Relaxed point defects in CdAl4Li2Te8 (C2)

Each is one defect in a periodic cell, named by the atoms that it adds and removes. Nearby atoms may have rearranged, and its site needn't be the most stable one. Unless it was free, the lattice is the bulk crystal's, which may come from another functional.

Cd in place of one Te atom (Al16Cd5Li8Te31, charge -4), relaxed in r2SCAN+rVV10:
60
Lattice="-8.91 0 8.8624 -8.8866 0 -8.9011 -0.0117 -11.7583 8.8817" pbc="T T T"
Te -8.842 -1.641 -6.537
Li -6.583 -2.726 -2.406
Te -8.778 -7.253 -2.287
Te -13.193 -1.355 -2.323
Al -11.039 -2.867 -2.235
Te -8.921 -1.279 -2.187
Te -4.284 -1.268 -2.141
Te -11.149 -4.483 -0.169
Al -8.95 -5.883 -0.06
Cd -4.456 -5.836 -0.032
Te -6.806 -4.252 -0.031
Al -13.334 -0.153 -0.041
Cd -8.879 -11.706 0.085
Li -6.803 -8.689 2.179
Te -8.96 -7.107 2.237
Li -11.243 -3.077 2.163
Al -15.476 -3.024 2.197
Te -13.426 -1.427 2.215
Al -10.991 -8.737 2.276
Te -4.395 -7.35 2.33
Li -2.28 -3.082 2.284
Al -6.539 -2.921 2.28
Te -8.872 -1.677 2.447
Te -4.423 -1.472 2.363
Te -13.223 -7.361 2.453
Te -6.675 -10.422 4.165
Te -11.13 -10.398 4.275
Te -15.589 -4.507 4.34
Te -6.636 -4.539 4.291
Al -8.88 -11.698 4.424
Al -4.314 -5.694 4.438
Al -13.297 -5.738 4.475
Te -11.078 -4.433 4.53
Te -2.038 -4.447 4.579
Te -4.526 -7.437 6.31
Al -6.853 -8.934 6.352
Te -8.858 -7.112 6.374
Li -10.916 -8.862 6.526
Al -15.643 -8.833 6.547
Li -2.176 -8.808 6.542
Te -13.363 -7.447 6.522
Li -6.505 -2.96 6.509
Al -11.219 -2.887 6.604
Te -8.913 -1.528 6.59
Cd -6.375 -10.038 8.578
Te -15.405 -10.216 8.79
Al -8.806 -6.103 8.756
Te -10.947 -4.39 8.769
Te -11.291 -10.268 8.89
Cd -5.999 -7.282 8.883
Te -6.753 -4.369 8.858
Te -2.31 -10.172 8.967
Al -4.561 -11.733 9.074
Cd -8.557 -10.976 9.756
Al -11.087 -8.818 11.079
Li -6.9 -8.844 11.127
Te -9.12 -7.135 11.153
Te -11.156 -10.416 13.157
Al -8.896 -11.701 13.332
Te -6.638 -10.407 13.389

Cd in place of one Te atom (Al16Cd5Li8Te31, charge -3, atomic moments summing to 0.4 μB), relaxed in r2SCAN+rVV10:
60
Lattice="-8.91 0 8.8624 -8.8866 0 -8.9011 -0.0117 -11.7583 8.8817" pbc="T T T"
Te -8.781 -1.58 -6.513
Li -6.6 -2.779 -2.418
Te -8.772 -7.248 -2.296
Te -13.204 -1.378 -2.309
Al -11.056 -2.895 -2.214
Te -8.927 -1.318 -2.159
Te -4.304 -1.299 -2.247
Te -11.164 -4.515 -0.152
Al -8.961 -5.911 -0.054
Cd -8.841 -11.724 0.047
Cd -4.508 -5.869 -0.043
Te -6.83 -4.267 -0.042
Al -13.34 -0.165 -0.031
Al -4.508 -0.001 0.057
Al -10.973 -8.812 2.228
Te -8.962 -7.169 2.229
Li -11.253 -3.066 2.156
Al -15.468 -3.037 2.209
Al -6.562 -2.892 2.235
Te -13.437 -1.416 2.24
Li -6.765 -8.751 2.331
Te -4.371 -7.352 2.331
Li -2.276 -2.935 2.312
Te -4.473 -1.397 2.296
Te -8.893 -1.645 2.407
Te -13.253 -7.483 2.471
Te -6.632 -4.521 4.242
Te -11.117 -10.435 4.259
Te -15.618 -4.55 4.32
Al -4.286 -5.618 4.364
Al -8.844 -11.673 4.494
Te -6.617 -10.377 4.464
Al -13.326 -5.762 4.452
Te -11.091 -4.478 4.498
Te -2.011 -4.403 4.539
Te -4.45 -7.292 6.32
Te -8.906 -7.073 6.401
Li -10.938 -8.891 6.505
Li -2.156 -8.793 6.513
Al -6.782 -8.644 6.478
Te -13.366 -7.463 6.507
Li -6.498 -3.007 6.503
Al -15.652 -8.845 6.58
Al -11.234 -2.91 6.559
Te -8.918 -1.578 6.571
Cd -6.318 -9.993 8.656
Te -15.392 -10.203 8.847
Al -8.97 -5.98 8.752
Te -11.051 -4.313 8.801
Te -11.304 -10.263 8.884
Te -2.282 -10.207 8.899
Cd -5.86 -7.23 8.917
Te -6.784 -4.443 8.871
Cd -8.573 -11.074 9.55
Al -11.071 -8.824 11.073
Te -9.071 -7.161 11.084
Li -6.94 -8.918 11.216
Te -11.156 -10.408 13.154
Al -8.91 -11.721 13.333
Te -6.639 -10.462 13.448

Cd in place of one Al atom (Al15Cd5Li8Te32, charge -1), relaxed in r2SCAN+rVV10:
60
Lattice="-8.91 0 8.8624 -8.8866 0 -8.9011 -0.0117 -11.7583 8.8817" pbc="T T T"
Te -8.842 -1.526 -6.538
Te -8.816 -7.306 -2.51
Li -6.527 -2.901 -2.412
Te -8.975 -1.571 -2.384
Te -13.299 -1.319 -2.323
Te -4.32 -1.304 -2.295
Al -11.276 -2.936 -2.242
Cd -8.899 -11.726 -0.024
Cd -8.904 -6.144 -0.001
Cd -13.33 -5.845 -0.024
Cd -4.464 -5.843 -0.025
Te -11.072 -4.231 0.007
Te -6.731 -4.237 -0.045
Al -13.379 -0.113 -0.037
Al -4.419 -0.111 0.002
Cd -8.896 -0.018 -0.024
Al -15.491 -2.932 2.22
Al -6.52 -2.935 2.197
Al -11.008 -8.84 2.323
Te -13.289 -7.427 2.336
Te -4.399 -7.426 2.34
Te -8.819 -1.565 2.336
Te -13.483 -1.301 2.265
Te -4.499 -1.317 2.286
Li -6.793 -8.863 2.396
Li -2.324 -2.952 2.385
Li -11.265 -2.887 2.368
Te -8.986 -7.322 2.499
Te -11.24 -10.482 4.327
Te -15.636 -4.526 4.262
Te -6.729 -4.529 4.25
Al -8.928 -11.63 4.45
Al -13.353 -5.75 4.406
Al -4.458 -5.754 4.426
Te -6.622 -10.459 4.607
Te -11.073 -4.522 4.553
Te -2.188 -4.53 4.604
Li -2.113 -8.86 6.465
Al -15.705 -8.831 6.506
Li -11.025 -8.814 6.462
Te -13.418 -7.428 6.475
Te -4.511 -7.426 6.509
Li -6.579 -2.956 6.471
Te -8.952 -1.529 6.488
Al -6.774 -8.82 6.615
Te -8.813 -7.219 6.584
Al -11.214 -2.93 6.596
Te -15.452 -10.167 8.809
Te -10.979 -4.323 8.846
Te -11.276 -10.209 8.85
Te -6.545 -10.205 8.871
Te -2.373 -10.168 8.917
Al -8.911 -6.013 8.869
Te -6.841 -4.327 8.871
Al -11.049 -8.824 11.106
Te -9.013 -7.221 11.154
Li -6.793 -8.814 11.265
Te -11.206 -10.458 13.118
Al -8.897 -11.629 13.271
Te -6.59 -10.478 13.406

Al in place of one Te atom (Al17Cd4Li8Te31, charge +3), relaxed in r2SCAN+rVV10:
60
Lattice="-8.91 0 8.8624 -8.8866 0 -8.9011 -0.0117 -11.7583 8.8817" pbc="T T T"
Te -8.854 -1.57 -6.504
Al -12.985 -0.675 -4.125
Al -11.451 -2.732 -2.709
Te -8.752 -7.335 -2.371
Li -6.601 -2.932 -2.376
Te -9.079 -1.548 -2.413
Te -4.379 -1.349 -2.24
Te -11.12 -4.152 -0.312
Al -9.039 -5.949 -0.168
Cd -4.465 -5.911 0.042
Te -6.854 -4.375 0.002
Cd -8.906 -0.103 -0.001
Al -4.472 -0.062 -0.011
Cd -0.096 -0.095 0.026
Al -11.187 -8.737 2.188
Te -9.191 -7.075 2.203
Te -4.455 -1.582 2.215
Te -13.43 -7.395 2.336
Li -11.168 -3.107 2.254
Al -6.649 -3.098 2.291
Li -2.191 -3.15 2.315
Al -15.526 -2.99 2.294
Te -4.401 -7.501 2.374
Te -8.826 -1.627 2.365
Li -6.952 -8.625 2.482
Te -13.381 -1.493 2.461
Te -11.168 -10.397 4.341
Te -15.711 -4.576 4.326
Al -8.838 -11.673 4.439
Al -4.426 -5.84 4.445
Al -13.401 -5.728 4.43
Te -6.677 -4.534 4.429
Te -6.629 -10.388 4.547
Te -2.126 -4.658 4.515
Al -8.833 -0.013 4.456
Te -11.097 -4.57 4.556
Li -2.106 -8.858 6.509
Te -4.484 -7.484 6.54
Te -13.366 -7.423 6.509
Li -6.458 -2.826 6.522
Te -8.957 -1.617 6.534
Li -11.017 -8.776 6.567
Al -6.76 -8.834 6.631
Te -8.795 -7.246 6.553
Al -11.266 -2.982 6.592
Al -15.557 -8.835 6.683
Al -8.865 -6.003 8.821
Te -10.994 -4.391 8.81
Te -11.27 -10.221 8.902
Te -6.605 -10.243 8.901
Te -2.398 -10.209 8.919
Cd -4.458 -5.854 8.852
Te -6.8 -4.261 8.878
Te -15.594 -10.165 8.981
Al -13.44 -11.433 9.622
Te -8.934 -7.202 11.129
Al -10.969 -8.771 11.158
Li -6.813 -8.921 11.315
Te -11.042 -10.427 13.164
Te -6.413 -10.654 13.588

Al in place of one Te atom (Al17Cd4Li8Te31, charge +5), loosely relaxed in r2SCAN+rVV10:
60
Lattice="-8.91 0 8.8624 -8.8866 0 -8.9011 -0.0117 -11.7583 8.8817" pbc="T T T"
Te -8.855 -1.639 -6.538
Al -8.86 -0.088 -4.461
Li -6.503 -2.984 -2.384
Te -4.352 -1.34 -2.35
Al -10.64 -3.563 -2.312
Te -8.965 -1.612 -2.316
Te -8.727 -7.211 -2.204
Te -11.004 -4.489 0.044
Te -6.775 -4.324 0.043
Cd -0.109 -0.104 0.03
Al -8.807 -6.07 0.129
Cd -4.403 -5.869 0.103
Cd -8.905 -0.078 0.073
Te -4.502 -1.432 2.119
Al -11.033 -8.704 2.156
Al -6.672 -3.056 2.327
Al -15.493 -3.024 2.31
Li -6.841 -8.876 2.426
Te -13.321 -7.463 2.403
Te -4.436 -7.533 2.362
Te -8.965 -7.217 2.437
Li -11.224 -3.014 2.381
Li -2.253 -3.028 2.396
Te -8.863 -1.626 2.384
Te -13.426 -1.441 2.497
Te -15.688 -4.625 4.325
Te -11.109 -10.301 4.36
Te -2.202 -4.738 4.442
Te -6.729 -4.602 4.357
Al -9.044 -0.032 4.445
Al -4.516 -5.934 4.474
Al -13.357 -5.721 4.457
Te -6.727 -10.472 4.611
Te -11.052 -4.586 4.566
Li -2.038 -8.785 6.502
Te -4.52 -7.575 6.527
Li -6.711 -3.093 6.537
Te -8.956 -1.6 6.53
Al -6.855 -8.832 6.629
Li -10.995 -8.716 6.644
Te -13.31 -7.377 6.555
Te -8.819 -7.169 6.584
Al -11.252 -2.984 6.589
Al -15.53 -8.666 6.763
Al -4.473 -11.749 8.693
Te -15.562 -10.254 8.869
Te -11.247 -10.227 8.898
Te -6.617 -10.228 8.88
Te -2.353 -10.171 8.885
Al -8.904 -5.97 8.877
Cd -4.531 -6.035 8.856
Te -10.994 -4.294 8.869
Te -6.763 -4.328 8.928
Al -13.409 -11.462 9.583
Li -6.847 -8.715 11.115
Al -11.003 -8.78 11.16
Te -9.004 -7.168 11.171
Al -4.566 -11.235 12.676
Te -11.189 -10.391 13.195
Te -6.814 -10.256 13.452

Al in place of one Te atom (Al17Cd4Li8Te31, charge -1), relaxed in r2SCAN+rVV10:
60
Lattice="-8.91 0 8.8624 -8.8866 0 -8.9011 -0.0117 -11.7583 8.8817" pbc="T T T"
Te -8.815 -1.517 -6.469
Li -6.61 -2.882 -2.428
Te -8.796 -7.249 -2.287
Al -11.147 -2.912 -2.308
Te -13.263 -1.401 -2.298
Te -4.333 -1.387 -2.275
Te -8.971 -1.428 -2.243
Te -10.968 -4.33 -0.053
Al -8.883 -6.008 -0.009
Te -6.822 -4.304 -0.025
Al -13.347 -0.167 -0.018
Al -4.472 -0.067 0.005
Cd -17.765 -0.03 -0.006
Al -11.02 -8.849 2.212
Al -6.58 -2.893 2.235
Te -13.355 -7.521 2.25
Te -4.386 -7.403 2.34
Te -8.995 -7.228 2.275
Al -15.497 -2.955 2.258
Li -11.27 -2.952 2.325
Te -13.461 -1.355 2.287
Te -4.517 -1.351 2.29
Li -6.769 -8.834 2.427
Li -2.31 -2.902 2.363
Te -8.894 -1.592 2.389
Te -6.679 -4.528 4.241
Te -11.185 -10.406 4.285
Te -15.686 -4.582 4.274
Al -13.422 -5.825 4.365
Al -4.356 -5.656 4.371
Al -8.889 -11.602 4.515
Te -11.157 -4.578 4.489
Te -2.054 -4.5 4.528
Te -6.63 -10.361 4.692
Te -4.465 -7.302 6.423
Li -10.949 -8.825 6.505
Li -2.147 -8.816 6.511
Te -13.411 -7.475 6.464
Te -8.878 -7.028 6.452
Li -6.58 -2.984 6.477
Te -8.979 -1.605 6.524
Al -15.68 -8.862 6.61
Al -11.257 -2.998 6.562
Al -6.8 -8.567 6.683
Al -6.461 -10.326 8.405
Al -8.95 -5.995 8.805
Cd -13.388 -5.887 8.815
Cd -4.454 -5.864 8.838
Te -11.299 -10.263 8.865
Te -15.428 -10.228 8.871
Te -2.305 -10.232 8.875
Te -11.028 -4.321 8.856
Te -6.843 -4.327 8.898
Cd -8.667 -11.434 9.131
Te -8.997 -7.315 11.042
Al -11.081 -8.867 11.084
Li -6.893 -8.97 11.285
Te -11.205 -10.417 13.172
Al -8.95 -11.695 13.333
Te -6.65 -10.497 13.491

Al in place of one Te atom (Al17Cd4Li8Te31, charge -3), relaxed in r2SCAN+rVV10:
60
Lattice="-8.91 0 8.8624 -8.8866 0 -8.9011 -0.0117 -11.7583 8.8817" pbc="T T T"
Te -8.824 -1.576 -6.59
Li -6.629 -2.893 -2.431
Te -8.802 -7.275 -2.317
Al -11.178 -2.901 -2.316
Te -8.991 -1.454 -2.306
Te -13.292 -1.389 -2.306
Te -4.391 -1.367 -2.293
Al -8.928 -6.017 -0.051
Te -11.043 -4.383 -0.093
Cd -8.9 -11.638 -0.011
Te -6.852 -4.342 -0.018
Al -13.288 -0.131 -0.033
Al -4.88 -0.016 -0.027
Al -11.087 -8.889 2.166
Te -9.059 -7.248 2.224
Al -15.488 -2.989 2.192
Te -4.526 -1.466 2.197
Te -13.435 -1.41 2.227
Te -4.406 -7.437 2.312
Li -11.181 -2.958 2.302
Li -2.318 -2.973 2.295
Al -6.601 -2.948 2.276
Te -8.833 -1.537 2.287
Li -6.825 -8.793 2.386
Te -13.329 -7.421 2.363
Te -11.2 -10.457 4.24
Te -15.592 -4.568 4.259
Te -6.707 -4.605 4.268
Al -8.911 -11.694 4.414
Al -4.377 -5.753 4.402
Al -13.261 -5.725 4.398
Te -6.69 -10.423 4.516
Te -10.998 -4.5 4.546
Te -2.121 -4.484 4.532
Te -4.544 -7.474 6.359
Li -10.986 -8.906 6.506
Li -2.166 -8.851 6.535
Te -13.382 -7.447 6.463
Te -8.821 -7.265 6.491
Li -6.602 -3.006 6.477
Te -8.956 -1.531 6.526
Al -15.652 -8.855 6.597
Al -11.253 -2.898 6.577
Al -6.855 -9.076 6.83
Al -8.946 -6.097 8.766
Cd -4.501 -6.06 8.765
Cd -13.38 -5.88 8.82
Te -10.999 -4.352 8.789
Te -11.157 -10.352 8.869
Te -2.44 -10.294 8.871
Te -15.376 -10.197 8.867
Te -6.837 -4.413 8.858
Cd -8.206 -11.278 8.951
Al -6.211 -9.666 9.157
Al -11.067 -8.883 11.045
Te -9.143 -7.142 11.135
Li -6.943 -8.68 11.46
Te -11.173 -10.426 13.146
Al -8.904 -11.694 13.267
Te -6.624 -10.45 13.464

Al in place of one Te atom (Al17Cd4Li8Te31, charge +2, atomic moments summing to 0.4 μB), loosely relaxed in r2SCAN+rVV10:
60
Lattice="-8.91 0 8.8624 -8.8866 0 -8.9011 -0.0117 -11.7583 8.8817" pbc="T T T"
Te -8.82 -1.58 -6.51
Al -13.246 -0.354 -4.294
Li -6.672 -2.94 -2.369
Te -8.731 -7.298 -2.285
Te -9.151 -1.553 -2.314
Te -4.396 -1.395 -2.259
Al -11.687 -2.429 -1.963
Al -13.016 -0.553 -0.259
Al -4.418 -0.056 -0.061
Al -8.95 -6.008 -0.02
Cd -13.325 -5.858 -0.028
Cd -4.448 -5.909 0.04
Te -6.825 -4.362 0.012
Te -11.018 -4.273 0.022
Cd -17.701 -0.009 0.001
Li -6.766 -8.961 2.246
Al -11.116 -8.765 2.173
Te -4.463 -1.552 2.165
Te -13.386 -1.388 2.204
Te -8.994 -7.298 2.266
Al -15.434 -2.968 2.264
Al -6.68 -3.043 2.283
Te -8.847 -1.556 2.313
Te -13.344 -7.395 2.359
Te -4.428 -7.419 2.42
Li -2.171 -3.139 2.439
Li -11.228 -3.03 2.449
Te -11.17 -10.366 4.344
Te -15.671 -4.559 4.296
Te -6.883 -4.562 4.348
Al -8.885 -11.742 4.482
Al -13.369 -5.728 4.458
Al -4.569 -5.732 4.51
Te -6.659 -10.459 4.567
Te -11.046 -4.613 4.617
Te -2.543 -4.166 4.902
Li -2.088 -8.822 6.496
Te -4.49 -7.45 6.529
Te -13.372 -7.435 6.517
Li -6.614 -2.938 6.488
Te -8.978 -1.562 6.527
Li -10.994 -8.783 6.614
Al -6.747 -8.837 6.605
Te -8.781 -7.242 6.584
Al -11.246 -2.982 6.616
Al -15.574 -8.871 6.699
Te -15.185 -10.519 8.716
Cd -8.833 -11.706 8.858
Te -11.247 -10.279 8.866
Te -6.497 -10.176 8.896
Te -2.313 -10.231 8.894
Al -8.893 -6.02 8.864
Te -10.989 -4.36 8.86
Te -6.807 -4.307 8.884
Al -11.084 -8.843 11.124
Li -6.83 -8.742 11.207
Te -9.066 -7.2 11.176
Te -11.152 -10.435 13.181
Al -8.937 -11.741 13.3
Te -6.6 -10.442 13.405

Al in place of one Te atom (Al17Cd4Li8Te31, charge +4, atomic moments summing to 0.4 μB), loosely relaxed in r2SCAN+rVV10:
60
Lattice="-8.91 0 8.8624 -8.8866 0 -8.9011 -0.0117 -11.7583 8.8817" pbc="T T T"
Te -8.847 -1.604 -6.526
Al -8.874 -0.007 -4.463
Li -6.509 -2.966 -2.38
Te -4.337 -1.338 -2.377
Al -10.633 -3.512 -2.304
Te -8.962 -1.563 -2.311
Te -8.782 -7.283 -2.221
Al -4.47 -0.144 -0.117
Te -11 -4.48 0.04
Te -6.813 -4.34 0.033
Cd -0.106 -0.069 0.03
Al -8.825 -6.1 0.084
Cd -4.433 -5.863 0.086
Cd -8.913 -0.058 0.101
Te -4.492 -1.544 2.151
Al -11 -8.736 2.256
Al -6.664 -3.07 2.328
Al -15.519 -3.024 2.299
Te -13.308 -7.453 2.419
Te -4.432 -7.493 2.378
Te -8.953 -7.2 2.412
Li -11.191 -3.028 2.402
Li -2.217 -3.047 2.393
Te -8.859 -1.627 2.4
Te -13.42 -1.482 2.448
Li -6.826 -8.856 2.487
Te -15.692 -4.615 4.328
Te -11.138 -10.344 4.38
Te -6.727 -4.583 4.402
Al -4.512 -5.912 4.504
Al -13.362 -5.72 4.473
Te -2.181 -4.736 4.47
Te -6.665 -10.5 4.64
Te -11.043 -4.606 4.588
Li -2.077 -8.897 6.542
Li -6.659 -2.96 6.523
Te -8.979 -1.565 6.53
Li -11.029 -8.737 6.597
Te -4.504 -7.569 6.556
Te -13.355 -7.388 6.557
Te -8.807 -7.239 6.593
Al -11.246 -2.983 6.594
Al -6.817 -8.874 6.668
Al -15.568 -8.725 6.701
Te -6.578 -10.267 8.943
Te -15.572 -10.208 8.909
Te -11.261 -10.206 8.906
Al -8.905 -5.99 8.855
Cd -4.54 -6.004 8.873
Te -10.993 -4.323 8.857
Te -6.786 -4.314 8.901
Te -2.406 -10.217 8.971
Al -13.427 -11.45 9.581
Al -11.009 -8.762 11.166
Te -8.989 -7.176 11.157
Li -6.863 -8.773 11.27
Al -4.587 -10.773 11.943
Te -11.212 -10.408 13.162
Al -9.022 -11.732 13.321
Te -6.728 -10.415 13.55

Cd in place of one Li atom (Al32Cd9Li15Te64, charge +1), relaxed in r2SCAN+rVV10:
120
Lattice="-8.91 -11.7583 8.8624 8.91 -11.7583 -8.8624 8.8866 -11.7583 8.9011" pbc="T T T"
Li 6.563 -14.707 -6.481
Te 8.966 -13.325 -6.492
Te 11.057 -16.315 -4.558
Te 6.621 -10.425 -4.564
Te 6.753 -16.309 -4.285
Te 4.403 -19.182 -2.377
Te 4.393 -7.432 -2.365
Te 13.288 -19.187 -2.349
Te 8.986 -18.98 -2.276
Al 6.575 -14.703 -2.254
Te 8.856 -13.313 -2.347
Te 4.546 -13.096 -2.286
Te 2.344 -22.032 -0.07
Cd 4.456 -17.594 -0.055
Te 6.536 -21.967 0.01
Te 11.262 -21.954 0.022
Te 15.424 -21.961 0.022
Al 8.901 -17.778 0.017
Cd 13.339 -17.654 0.017
Te 2.087 -16.056 0.007
Te 6.828 -16.068 0.013
Te 10.981 -16.086 0.035
Al 4.446 -11.888 0.009
Cd 0.002 -11.762 -0.002
Cd 8.884 -11.765 0.029
Te 2.364 -10.2 0.002
Te 6.53 -10.199 0.019
Al 0.001 -6.02 0.001
Cd 4.449 -5.896 0.009
Te 2.086 -4.328 0.003
Al -2.163 -20.613 2.244
Al 2.33 -26.484 2.263
Al 11.217 -26.46 2.279
Te 4.349 -24.852 2.332
Te 13.254 -24.858 2.321
Al 6.805 -20.623 2.273
Te 8.797 -18.977 2.32
Te -0.153 -18.91 2.313
Al 2.321 -14.675 2.272
Te 4.363 -13.092 2.308
Al -2.124 -8.821 2.258
Te -0.091 -7.219 2.298
Li 6.559 -26.454 2.409
Te 8.949 -25.067 2.391
Cd 2.108 -20.57 2.383
Li 11.011 -20.573 2.416
Te 13.409 -19.18 2.405
Te 4.568 -19.111 2.362
Li -2.342 -14.679 2.392
Li 6.563 -14.687 2.407
Te 0.05 -13.298 2.374
Te 8.956 -13.305 2.397
Li 2.111 -8.818 2.396
Te 4.499 -7.426 2.384
Te 11.05 -28.065 4.316
Te 6.595 -22.195 4.317
Te 2.131 -16.308 4.291
Te 11.042 -16.312 4.32
Te -2.303 -10.43 4.29
Te 6.599 -10.421 4.31
Al 4.441 -29.255 4.449
Al -0.034 -23.422 4.438
Al -4.464 -17.494 4.443
Al -0.009 -11.607 4.44
Al 13.344 -29.243 4.451
Al 8.897 -23.381 4.457
Al 4.43 -17.456 4.485
Te 6.733 -28.066 4.598
Te 2.296 -22.227 4.639
Te 11.181 -22.185 4.606
Te -2.178 -16.296 4.578
Te 6.73 -16.303 4.597
Te 2.285 -10.428 4.587
Li 2.33 -26.474 6.502
Li 11.225 -26.442 6.497
Te 8.832 -25.062 6.527
Li -2.128 -20.574 6.495
Li 6.786 -20.578 6.506
Te 4.389 -19.183 6.513
Li 2.319 -14.695 6.49
Te -0.067 -13.303 6.503
Te 8.833 -13.318 6.509
Li -2.118 -8.822 6.477
Te 8.965 -30.729 6.61
Al 6.569 -26.456 6.625
Te 4.523 -24.867 6.613
Al 11.01 -20.583 6.645
Te 0.072 -18.968 6.578
Te 8.98 -18.975 6.603
Al -2.326 -14.7 6.621
Al 6.56 -14.701 6.637
Te -4.37 -13.104 6.586
Te 4.526 -13.098 6.588
Al 2.111 -8.825 6.621
Al 2.114 -20.54 6.665
Al 8.89 -29.475 8.868
Te 6.791 -27.829 8.9
Al 4.45 -23.649 8.902
Te 2.352 -21.969 8.878
Te 6.523 -21.955 8.898
Al -0.014 -17.759 8.884
Cd 4.439 -17.641 8.901
Te -2.101 -16.079 8.875
Te 2.074 -16.081 8.881
Te 6.804 -16.084 8.888
Al -4.416 -11.931 8.89
Al 4.417 -11.901 8.887
Cd 0.003 -11.78 8.878
Cd 8.827 -11.822 8.889
Al -2.144 -20.573 11.136
Al 2.312 -26.459 11.151
Te 4.339 -24.847 11.198
Te -0.103 -18.978 11.169
Li 2.101 -20.571 11.274
Te 4.492 -19.188 11.262
Al -0.024 -23.366 13.318
Te 2.274 -22.183 13.475
Li 2.316 -26.465 15.376
Li -2.146 -20.569 15.357
Al 2.106 -20.54 15.472

Al in place of one Cd atom (Al33Cd7Li16Te64, charge +1), relaxed in r2SCAN+rVV10:
120
Lattice="-8.91 -11.7583 8.8624 8.91 -11.7583 -8.8624 8.8866 -11.7583 8.9011" pbc="T T T"
Te 8.983 -13.224 -6.625
Li 6.573 -14.692 -6.475
Te 11.036 -16.291 -4.586
Te 6.599 -10.42 -4.572
Te 6.745 -16.31 -4.279
Te 8.841 -13.299 -2.396
Te 4.391 -7.437 -2.376
Te 4.376 -19.196 -2.339
Te 13.288 -19.178 -2.346
Te 8.989 -18.991 -2.269
Al 6.57 -14.696 -2.25
Te 4.541 -13.091 -2.288
Te 2.224 -22.056 -0.026
Te 6.49 -21.966 0.017
Te 11.303 -21.967 0.021
Al 8.898 -17.772 0.02
Al 0 -17.739 0.001
Cd 4.452 -17.628 0.019
Te 2.086 -16.066 0.004
Te 6.822 -16.07 0.01
Te 10.974 -16.071 0.028
Al 4.444 -11.889 0.011
Cd 0 -11.769 -0.001
Cd 8.899 -11.771 0.018
Te 2.363 -10.2 0.002
Te 6.536 -10.209 0.024
Al 0 -6.041 0.001
Cd 4.469 -5.911 -0.001
Te 2.092 -4.351 -0.02
Al 0 -0.012 0
Te 15.571 -22.056 0.064
Al 11.212 -26.465 2.287
Te 4.355 -24.858 2.321
Te 13.258 -24.862 2.334
Al -2.087 -20.551 2.284
Al 6.765 -20.587 2.279
Te -0.062 -18.955 2.299
Te 8.805 -18.99 2.309
Al 2.322 -14.691 2.267
Te 4.362 -13.098 2.304
Al -2.125 -8.83 2.258
Te -0.09 -7.227 2.3
Li 6.571 -26.457 2.403
Te 8.955 -25.056 2.39
Li 2.116 -20.577 2.388
Li 11.017 -20.58 2.413
Te 4.507 -19.178 2.384
Te 13.419 -19.198 2.376
Li -2.339 -14.684 2.388
Li 6.564 -14.694 2.413
Te 0.054 -13.304 2.375
Te 8.954 -13.298 2.434
Li 2.111 -8.827 2.397
Te 4.495 -7.428 2.382
Te 11.051 -28.064 4.328
Te 6.593 -22.193 4.311
Te 2.165 -16.3 4.303
Te 11.048 -16.312 4.315
Te -2.297 -10.429 4.296
Te 6.598 -10.42 4.319
Al 4.432 -29.245 4.439
Al -0.012 -23.328 4.435
Al -4.453 -17.502 4.428
Al -0.006 -11.615 4.438
Al 13.337 -29.26 4.471
Al 8.889 -23.373 4.462
Al 4.453 -17.486 4.46
Te 6.72 -28.058 4.598
Te 2.287 -22.178 4.581
Te 11.179 -22.187 4.606
Te -2.168 -16.305 4.572
Te 6.758 -16.287 4.624
Te 2.29 -10.435 4.59
Li 2.322 -26.455 6.487
Li 11.224 -26.444 6.512
Te 8.83 -25.063 6.525
Li -2.124 -20.572 6.498
Li 6.774 -20.585 6.504
Te 4.389 -19.184 6.518
Li 2.313 -14.697 6.498
Te -0.073 -13.299 6.51
Li -2.133 -8.822 6.488
Te 8.946 -30.714 6.606
Al 6.563 -26.45 6.634
Te 4.522 -24.857 6.598
Al 2.117 -20.571 6.628
Al 11.01 -20.588 6.644
Te 0.079 -18.976 6.585
Te 8.974 -18.985 6.603
Al -2.33 -14.708 6.613
Te -4.377 -13.108 6.572
Te 4.531 -13.101 6.583
Al 2.119 -8.829 6.622
Al 6.537 -14.727 6.687
Te 8.814 -13.222 6.662
Cd 4.434 -29.386 8.881
Te 6.799 -27.825 8.897
Al 4.442 -23.648 8.891
Te 2.35 -21.966 8.876
Te 6.522 -21.959 8.899
Al -0.012 -17.771 8.882
Cd 4.418 -17.668 8.901
Te -2.097 -16.081 8.872
Te 2.073 -16.081 8.891
Te 6.795 -16.108 8.922
Al -4.462 -11.943 8.876
Al 4.437 -11.943 8.891
Cd -0.013 -11.764 8.88
Al 2.315 -26.454 11.15
Al -2.142 -20.572 11.134
Al -6.56 -14.728 11.077
Te 4.342 -24.847 11.19
Te -0.106 -18.975 11.179
Li 2.099 -20.57 11.264
Te 4.493 -19.195 11.275
Al -0.013 -23.326 13.326
Te 2.287 -22.176 13.472
Li 2.309 -26.455 15.375
Li -2.142 -20.579 15.376
Al 2.062 -20.55 15.478
